Relaxed point defects in Bi4Te3S3 (R3m)

Each is one defect in a periodic cell, named by the atoms that it adds and removes. Nearby atoms may have rearranged, and its site needn't be the most stable one. Unless it was free, the lattice is the bulk crystal's, which may come from another functional.

W in place of one Bi atom (Bi27S21Te21W, charge +2, atomic moments summing to 0.9 μB), loosely relaxed in r2SCAN+rVV10:
70
Lattice="-8.3935 -7.269 0 2.0984 -10.9034 0 0 -2.423 19.8775" pbc="T T T"
Bi -4.204 -7.323 -0.001
Bi -2.193 -3.541 0.048
Bi -4.387 -14.704 0.075
Bi -2.319 -11.046 0.064
Bi -6.302 -10.799 0.072
Bi -0.047 -7.009 0.085
W 1.722 -10.718 0.174
S -6.755 -6.267 1.176
S -0.099 -1.989 1.15
S -2.211 -13.409 1.386
S -6.343 -13.283 1.403
S -4.229 -9.762 1.443
S -2.066 -5.873 1.405
S 0.215 -9.867 1.483
Te -6.227 -15.75 4.371
Te -4.142 -12.13 4.38
Te 0.053 -12.124 4.37
Te -6.243 -8.49 4.369
Te -2.038 -8.483 4.359
Te -4.154 -4.858 4.374
Te 0.067 -4.83 4.365
Bi -6.25 -18.172 6.172
Bi -4.149 -14.537 6.189
Bi -6.247 -10.9 6.182
Bi -2.05 -10.903 6.174
Bi -4.162 -7.274 6.173
Bi 0.049 -7.264 6.159
Bi -2.051 -3.646 6.163
S -4.149 -16.986 7.969
S -6.251 -13.336 7.977
S -2.049 -13.315 7.974
S -4.151 -9.696 7.979
S 0.046 -9.677 7.963
S -2.052 -6.067 7.957
S 0.037 -2.429 7.964
Bi -6.244 -15.748 9.699
Bi -4.143 -12.116 9.694
Bi 0.054 -12.116 9.691
Bi -6.239 -8.483 9.696
Bi -2.044 -8.481 9.682
Bi -4.139 -4.846 9.683
Bi 0.048 -4.846 9.676
Te -6.255 -18.17 11.523
Te -4.153 -14.535 11.511
Te -6.268 -10.912 11.515
Te -2.061 -10.899 11.512
Te -4.156 -7.261 11.5
Te 0.027 -7.264 11.501
Te -2.063 -3.631 11.493
Te -4.196 -16.991 14.608
Te -6.302 -13.351 14.598
Te -2.093 -13.348 14.561
Te -4.199 -9.69 14.553
Te -0.025 -9.695 14.557
Te -2.08 -6.057 14.619
Te -0.001 -2.424 14.588
Bi -2.139 -15.76 16.317
Bi -6.377 -15.747 16.328
Bi -4.219 -12.077 16.425
Bi -0.029 -12.136 16.366
Bi -6.271 -8.537 16.424
Bi -2.154 -8.507 16.406
Bi 0.005 -4.806 16.381
S -6.176 -10.91 18.18
S -4.252 -7.361 18.223
S 0.005 -7.344 18.242
S -4.241 -14.429 18.287
S -2.244 -10.859 18.27
S -6.389 -18.565 18.416
S 0.281 -14.24 18.382

W in place of one Bi atom (Bi27S21Te21W, charge +3), relaxed in HSE06:
70
Lattice="-8.3935 -7.269 0 2.0984 -10.9034 0 0 -2.423 19.8775" pbc="T T T"
Bi -4.472 -14.748 0.002
Bi -2.317 -11.105 0.031
Bi -0.052 -6.954 0.026
W 1.677 -10.717 0.163
S -6.835 -6.226 1.127
S -0.096 -1.819 1.066
S -2.268 -13.474 1.309
S -6.32 -13.292 1.332
S -2.069 -5.824 1.332
S 0.174 -9.871 1.448
S -4.203 -9.837 1.387
Te -6.233 -15.75 4.483
Te -4.133 -12.129 4.487
Te 0.058 -12.123 4.478
Te -6.25 -8.488 4.469
Te -2.037 -8.477 4.479
Te -4.148 -4.863 4.478
Te 0.069 -4.838 4.484
Bi -6.251 -18.172 6.246
Bi -6.248 -10.9 6.25
Bi -2.048 -10.906 6.249
Bi -4.166 -7.269 6.248
Bi 0.044 -7.268 6.249
Bi -2.052 -3.639 6.246
Bi -4.149 -14.54 6.258
S -4.154 -16.971 8.039
S -6.248 -13.327 8.042
S -2.055 -13.316 8.039
S -4.151 -9.695 8.049
S 0.05 -9.683 8.035
S -2.067 -6.058 8.028
S 0.043 -2.423 8.035
Bi -6.249 -15.743 9.745
Bi -4.152 -12.11 9.736
Bi 0.048 -12.118 9.733
Bi -6.238 -8.476 9.732
Bi -2.046 -8.481 9.725
Bi -4.149 -4.843 9.736
Bi 0.045 -4.843 9.713
Te -6.263 -18.172 11.543
Te -4.161 -14.53 11.55
Te -6.279 -10.902 11.533
Te -2.067 -10.897 11.539
Te -4.155 -7.259 11.534
Te 0.025 -7.25 11.528
Te -2.062 -3.632 11.523
Te -4.181 -16.994 14.502
Te -6.308 -13.321 14.544
Te -2.055 -13.348 14.483
Te -4.182 -9.675 14.51
Te -0.018 -9.682 14.462
Te -2.048 -6.052 14.579
Te 0.021 -2.432 14.563
Bi -2.134 -15.752 16.17
Bi -6.379 -15.746 16.193
Bi -4.202 -12.054 16.343
Bi -0.021 -12.129 16.294
Bi -6.268 -8.535 16.321
Bi -2.106 -8.515 16.333
Bi 0.014 -4.806 16.333
S -6.07 -10.919 18.098
S -2.25 -10.856 18.238
S -4.174 -7.388 18.233
S 0.022 -7.371 18.173
S -4.259 -14.419 18.274
S 0.288 -14.147 18.34
S -6.413 -18.59 18.384
Bi -6.181 -13.296 19.846
Bi -4.177 -9.824 19.784
Bi -2.369 -6.063 19.824

W in place of one Bi atom (Bi27S21Te21W, charge +2, atomic moments summing to 0.9 μB), relaxed in HSE06:
70
Lattice="-8.3935 -7.269 0 2.0984 -10.9034 0 0 -2.423 19.8775" pbc="T T T"
Bi -4.421 -14.788 0.028
Bi -2.353 -11.098 0.039
Bi -6.26 -10.807 0.014
W 1.69 -10.699 0.147
Bi -0.051 -6.935 0.065
S -6.773 -6.287 1.133
S -0.109 -1.984 1.055
S -2.189 -13.423 1.314
S -6.337 -13.276 1.339
S -2.029 -5.781 1.346
S -4.24 -9.815 1.399
S 0.223 -9.875 1.473
Te -6.242 -8.491 4.449
Te -2.037 -8.481 4.449
Te -4.146 -4.859 4.449
Te -6.23 -15.755 4.454
Te -4.137 -12.132 4.463
Te 0.06 -12.127 4.452
Te 0.068 -4.837 4.451
Bi -6.252 -18.173 6.222
Bi -4.151 -14.539 6.229
Bi -6.25 -10.902 6.23
Bi -2.049 -10.908 6.222
Bi -4.167 -7.272 6.225
Bi 0.048 -7.267 6.218
Bi -2.051 -3.641 6.216
S -4.155 -16.979 7.999
S -6.25 -13.335 8.008
S -2.055 -13.316 8.004
S -4.152 -9.696 8.012
S 0.044 -9.686 7.997
S -2.057 -6.063 7.995
S 0.039 -2.425 7.998
Bi -6.249 -15.747 9.714
Bi -4.148 -12.116 9.714
Bi 0.048 -12.12 9.71
Bi -6.242 -8.479 9.712
Bi -2.048 -8.483 9.701
Bi -4.147 -4.845 9.702
Bi 0.043 -4.845 9.691
Te -6.263 -18.169 11.514
Te -4.166 -14.535 11.507
Te -6.273 -10.904 11.505
Te -2.068 -10.903 11.512
Te -4.163 -7.258 11.499
Te 0.023 -7.258 11.493
Te -2.071 -3.634 11.488
Te -4.188 -9.688 14.547
Te -0.028 -9.679 14.534
Te -4.186 -16.988 14.598
Te -2.077 -13.374 14.562
Te -6.308 -13.339 14.596
Te -2.073 -6.049 14.638
Te -0.005 -2.433 14.576
Bi -2.15 -15.762 16.282
Bi -6.394 -15.742 16.272
Bi -0.021 -12.136 16.33
Bi 0.003 -4.789 16.347
Bi -4.203 -12.069 16.407
Bi -6.252 -8.543 16.391
Bi -2.151 -8.517 16.385
S -6.103 -10.904 18.144
S -4.241 -14.424 18.248
S -2.274 -10.843 18.224
S -4.282 -7.426 18.186
S 0.005 -7.361 18.181
S 0.294 -14.189 18.339
S -6.383 -18.585 18.408
Bi -4.182 -9.749 19.804
Bi -2.17 -5.912 19.857

W in place of one Bi atom (Bi27S21Te21W, charge +1, atomic moments summing to 1.8 μB), loosely relaxed in HSE06:
70
Lattice="-8.3935 -7.269 0 2.0984 -10.9034 0 0 -2.423 19.8775" pbc="T T T"
Bi -4.265 -14.745 0.031
Bi -6.15 -10.929 0.035
Bi -0.039 -7.1 0.046
Bi -2.098 -3.529 0.04
Bi -1.972 -10.957 0.054
Bi -4.31 -7.298 0.061
S -0.04 -2.066 1.116
S 0.302 -9.907 1.169
S -6.593 -6.221 1.23
S -2.05 -13.363 1.324
S -6.312 -13.267 1.329
S -2.07 -5.974 1.33
S -4.183 -9.726 1.356
Te -6.274 -15.747 4.436
Te -4.174 -12.117 4.445
Te 0.028 -12.109 4.422
Te -6.274 -8.483 4.438
Te -2.07 -8.484 4.432
Te -4.184 -4.853 4.436
Te 0.029 -4.835 4.437
Bi -6.291 -18.168 6.204
Bi -4.194 -14.532 6.207
Bi -6.288 -10.896 6.215
Bi -2.087 -10.901 6.204
Bi -4.193 -7.268 6.209
Bi 0.006 -7.262 6.205
Bi -2.092 -3.625 6.196
S -4.188 -16.964 7.98
S -6.294 -13.328 7.984
S -2.088 -13.318 7.98
S -4.182 -9.687 7.981
S 0.004 -9.679 7.976
S -2.093 -6.046 7.982
S 0.006 -2.421 7.978
Bi -6.285 -15.739 9.694
Bi -4.184 -12.108 9.686
Bi 0.009 -12.109 9.69
Bi -6.282 -8.474 9.698
Bi -2.086 -8.475 9.686
Bi -4.185 -4.843 9.685
Bi 0.008 -4.838 9.692
Te -6.299 -18.162 11.493
Te -4.203 -14.522 11.481
Te -6.304 -10.9 11.485
Te -2.108 -10.894 11.482
Te -4.2 -7.26 11.482
Te -0.01 -7.256 11.486
Te -2.115 -3.621 11.485
Te -4.18 -16.947 14.622
Te -6.302 -13.335 14.642
Te -4.198 -9.697 14.604
Te 0.001 -9.696 14.614
Te -0.017 -2.445 14.62
Te -2.101 -13.33 14.672
Te -2.087 -6.054 14.662
Bi -2.154 -15.81 16.383
Bi -6.331 -15.708 16.387
Bi -4.162 -12.112 16.414
Bi -0.003 -12.089 16.431
Bi -6.3 -8.512 16.425
Bi -2.123 -8.534 16.42
Bi -0.016 -4.808 16.401
S -4.261 -14.47 18.184
S -2.14 -10.895 18.168
S 0.02 -7.401 18.183
S -4.279 -7.309 18.185
S -6.243 -18.501 18.347
S 0.231 -14.348 18.331
S -6.522 -10.665 18.348
W 2.024 -13.352 19.796

W in place of one Bi atom (Bi27S21Te21W, atomic moments summing to 2.7 μB), relaxed in HSE06:
70
Lattice="-8.3935 -7.269 0 2.0984 -10.9034 0 0 -2.423 19.8775" pbc="T T T"
Bi -4.276 -14.631 0.062
Bi -2.022 -10.938 0.069
Bi -6.334 -10.829 0.074
Bi -4.242 -7.275 0.082
Bi 0.01 -7.308 0.085
Bi -2.091 -3.575 0.083
S 0.23 -9.843 1.166
S -6.558 -6.205 1.175
S -0.011 -2.13 1.174
S -6.347 -13.339 1.36
S -2.078 -13.329 1.361
S -4.188 -9.667 1.357
S -2.117 -6.059 1.368
Te -6.277 -15.764 4.385
Te -4.178 -12.118 4.391
Te 0.027 -12.115 4.386
Te -6.277 -8.483 4.386
Te -2.07 -8.491 4.387
Te -4.183 -4.852 4.392
Te 0.024 -4.842 4.389
Bi -6.292 -18.174 6.16
Bi -4.201 -14.537 6.156
Bi -6.291 -10.897 6.162
Bi -2.091 -10.905 6.159
Bi -4.199 -7.27 6.158
Bi 0.006 -7.271 6.158
Bi -2.093 -3.625 6.16
S -4.185 -16.964 7.93
S -6.292 -13.324 7.934
S -2.091 -13.324 7.933
S -4.189 -9.688 7.933
S 0.005 -9.688 7.93
S -2.092 -6.054 7.933
S 0.004 -2.425 7.933
Bi -4.184 -12.107 9.65
Bi -2.086 -8.476 9.647
Bi -4.185 -4.842 9.643
Bi 0.014 -4.843 9.644
Bi -6.286 -15.743 9.653
Bi 0.01 -12.115 9.656
Bi -6.279 -8.473 9.656
Te -6.299 -18.161 11.442
Te -4.204 -14.529 11.436
Te -6.305 -10.897 11.44
Te -2.107 -10.895 11.441
Te -4.202 -7.253 11.439
Te -0.011 -7.258 11.438
Te -2.109 -3.629 11.44
Te -4.182 -16.966 14.692
Te -6.285 -13.339 14.695
Te -2.093 -13.332 14.692
Te -4.185 -9.704 14.681
Te 0.009 -9.694 14.672
Te -2.095 -6.062 14.68
Te 0.014 -2.43 14.655
Bi -2.156 -15.799 16.459
Bi -6.318 -15.697 16.46
Bi -4.153 -12.14 16.458
Bi 0.002 -12.104 16.452
Bi -6.304 -8.516 16.46
Bi -2.104 -8.491 16.465
Bi -0.033 -4.841 16.469
S -4.22 -14.546 18.169
S -2.113 -10.91 18.16
S 0.021 -7.261 18.182
S -4.22 -7.241 18.196
S -6.288 -18.445 18.364
S 0.239 -14.395 18.351
S -6.542 -10.767 18.356
W -0.011 -2.424 19.747

W in place of one Bi atom (Bi27S21Te21W, charge -1, atomic moments summing to 3.3 μB), loosely relaxed in HSE06:
70
Lattice="-8.3935 -7.269 0 2.0984 -10.9034 0 0 -2.423 19.8775" pbc="T T T"
Bi -4.257 -14.608 0.085
Bi -2.049 -10.919 0.083
Bi -6.321 -10.83 0.093
Bi -4.242 -7.266 0.086
Bi 0.009 -7.31 0.1
Bi -2.083 -3.58 0.101
S 0.244 -9.853 1.184
S -6.57 -6.208 1.193
S 0.001 -2.101 1.199
S -2.107 -13.353 1.363
S -6.334 -13.327 1.364
S -4.173 -9.667 1.375
S -2.11 -6.057 1.383
Te -6.275 -15.759 4.364
Te -4.18 -12.121 4.37
Te 0.021 -12.113 4.363
Te -6.279 -8.48 4.363
Te -2.073 -8.487 4.366
Te -4.188 -4.854 4.37
Te 0.021 -4.838 4.369
Bi -6.293 -18.173 6.139
Bi -4.2 -14.538 6.143
Bi -6.291 -10.896 6.143
Bi -2.092 -10.904 6.144
Bi -4.199 -7.27 6.144
Bi 0.005 -7.271 6.138
Bi -2.096 -3.625 6.139
S -4.185 -16.967 7.912
S -6.292 -13.322 7.916
S -2.091 -13.324 7.916
S -4.191 -9.693 7.916
S 0.004 -9.684 7.908
S -2.092 -6.053 7.913
S -0.002 -2.426 7.91
Bi -6.285 -15.742 9.636
Bi -4.186 -12.109 9.636
Bi 0.01 -12.115 9.638
Bi -6.281 -8.474 9.639
Bi -2.086 -8.477 9.627
Bi -4.184 -4.843 9.629
Bi 0.012 -4.842 9.628
Te -6.3 -18.163 11.429
Te -4.202 -14.53 11.423
Te -6.302 -10.9 11.426
Te -2.104 -10.892 11.425
Te -4.202 -7.261 11.423
Te -0.009 -7.262 11.422
Te -2.107 -3.628 11.426
Te -2.115 -13.331 14.743
Te -4.18 -9.694 14.727
Te 0.023 -9.682 14.733
Te -2.097 -6.046 14.747
Te 0.02 -2.431 14.721
Te -4.162 -16.946 14.755
Te -6.302 -13.363 14.75
Bi -2.148 -15.782 16.522
Bi -6.316 -15.7 16.528
Bi -4.168 -12.136 16.492
Bi 0.005 -12.105 16.521
Bi -6.306 -8.51 16.529
Bi -2.108 -8.487 16.525
Bi -0.034 -4.831 16.548
S -4.212 -14.516 18.219
S -2.121 -10.916 18.206
S 0.025 -7.274 18.228
S -4.19 -7.239 18.232
S -6.314 -18.451 18.345
S 0.247 -14.387 18.356
S -6.514 -10.763 18.367
W -0.007 -2.418 19.776
